Relaxed structures: CuIn3P2Te2

In CuIn3P2Te2, every In atom was replaced by Al, Sc, Ga or Tl. Each began in the structure of CuIn3P2Te2, and the atoms and the lattice relaxed within its symmetry.

CuIn3P2Te2 (P-4m2), relaxed in MS2 (VASP):
{"group": "P-4m2", "cell": {"a": 4.264, "c": 12.115}, "sites": [["Cu", "1a", 0, 0, 0], ["In", "1d", 0, 0, 0.5], ["In", "2f", 0.5, 0.5, 0.2622], ["P", "2g", 0, 0.5, 0.3809], ["Te", "2g", 0, 0.5, 0.8867]]}

CuAl3P2Te2 (P-4m2), relaxed in r2SCAN (our DFT code):
{"group": "P-4m2", "cell": {"a": 4.042, "c": 11.621}, "sites": [["Al", "1d", 0, 0, 0.5], ["Al", "2f", 0.5, 0.5, 0.2745], ["Cu", "1a", 0, 0, 0], ["P", "2g", 0, 0.5, 0.3872], ["Te", "2g", 0, 0.5, 0.8677]]}

CuAl3P2Te2 (P-4m2), relaxed in MS2 (VASP):
{"group": "P-4m2", "cell": {"a": 4.02, "c": 11.569}, "sites": [["Al", "1d", 0, 0, 0.5], ["Al", "2f", 0.5, 0.5, 0.2732], ["Cu", "1a", 0, 0, 0], ["P", "2g", 0, 0.5, 0.3864], ["Te", "2g", 0, 0.5, 0.8703]]}

CuAl3P2Te2 (P-4m2), relaxed in HISS (our DFT code):
{"group": "P-4m2", "cell": {"a": 4.023, "c": 11.658}, "sites": [["Al", "1d", 0, 0, 0.5], ["Al", "2f", 0.5, 0.5, 0.2756], ["Cu", "1a", 0, 0, 0], ["P", "2g", 0, 0.5, 0.3877], ["Te", "2g", 0, 0.5, 0.8646]]}

CuSc3P2Te2 (P-4m2), unstable to distortion according to a learned potential, relaxed in PBEsol (our DFT code):
{"group": "P-4m2", "cell": {"a": 4.702, "c": 8.971}, "sites": [["Cu", "1a", 0, 0, 0], ["P", "2g", 0, 0.5, 0.4092], ["Sc", "1d", 0, 0, 0.5], ["Sc", "2f", 0.5, 0.5, 0.3091], ["Te", "2g", 0, 0.5, 0.8645]]}

CuSc3P2Te2 (P-4m2), unstable to distortion according to a learned potential, relaxed in MS2 (VASP):
{"group": "P-4m2", "cell": {"a": 4.726, "c": 9.244}, "sites": [["Cu", "1a", 0, 0, 0], ["P", "2g", 0, 0.5, 0.4057], ["Sc", "1d", 0, 0, 0.5], ["Sc", "2f", 0.5, 0.5, 0.3022], ["Te", "2g", 0, 0.5, 0.8696]]}

CuSc3P2Te2 (P-4m2), unstable to distortion according to a learned potential, relaxed in HISS (our DFT code):
{"group": "P-4m2", "cell": {"a": 4.683, "c": 9.655}, "sites": [["Cu", "1a", 0, 0, 0], ["P", "2g", 0, 0.5, 0.4055], ["Sc", "1d", 0, 0, 0.5], ["Sc", "2f", 0.5, 0.5, 0.3005], ["Te", "2g", 0, 0.5, 0.8624]]}

CuGa3P2Te2 (P-4m2), relaxed in MS2 (VASP):
{"group": "P-4m2", "cell": {"a": 3.997, "c": 11.582}, "sites": [["Cu", "1a", 0, 0, 0], ["Ga", "1d", 0, 0, 0.5], ["Ga", "2f", 0.5, 0.5, 0.2738], ["P", "2g", 0, 0.5, 0.3864], ["Te", "2g", 0, 0.5, 0.8704]]}

CuTl3P2Te2 (P-4m2), relaxed in MS2 (VASP):
{"group": "P-4m2", "cell": {"a": 4.343, "c": 12.3}, "sites": [["Cu", "1a", 0, 0, 0], ["P", "2g", 0, 0.5, 0.3791], ["Te", "2g", 0, 0.5, 0.8931], ["Tl", "1d", 0, 0, 0.5], ["Tl", "2f", 0.5, 0.5, 0.2589]]}

CuTl3P2Te2 (P-4m2), held on the lattice of CuIn3P2Te2, relaxed in r2SCAN (our DFT code):
{"group": "P-4m2", "cell": {"a": 4.285, "c": 12.173}, "sites": [["Cu", "1a", 0, 0, 0], ["P", "2g", 0, 0.5, 0.3803], ["Te", "2g", 0, 0.5, 0.891], ["Tl", "1d", 0, 0, 0.5], ["Tl", "2f", 0.5, 0.5, 0.2617]]}

CuTl3P2Te2 (P-4m2), held on the lattice of CuIn3P2Te2, relaxed in PBEsol (our DFT code):
{"group": "P-4m2", "cell": {"a": 4.261, "c": 12.089}, "sites": [["Cu", "1a", 0, 0, 0], ["P", "2g", 0, 0.5, 0.38], ["Te", "2g", 0, 0.5, 0.8923], ["Tl", "1d", 0, 0, 0.5], ["Tl", "2f", 0.5, 0.5, 0.2612]]}

CuTl3P2Te2 (P-4m2), held on the lattice of CuIn3P2Te2, relaxed in MS2 (VASP):
{"group": "P-4m2", "cell": {"a": 4.263, "c": 12.114}, "sites": [["Cu", "1a", 0, 0, 0], ["P", "2g", 0, 0.5, 0.3792], ["Te", "2g", 0, 0.5, 0.8929], ["Tl", "1d", 0, 0, 0.5], ["Tl", "2f", 0.5, 0.5, 0.2592]]}

CuTl3P2Te2 (P-4m2), held on the lattice of CuIn3P2Te2, relaxed in HISS (our DFT code):
{"group": "P-4m2", "cell": {"a": 4.257, "c": 12.156}, "sites": [["Cu", "1a", 0, 0, 0], ["P", "2g", 0, 0.5, 0.3811], ["Te", "2g", 0, 0.5, 0.8856], ["Tl", "1d", 0, 0, 0.5], ["Tl", "2f", 0.5, 0.5, 0.2629]]}
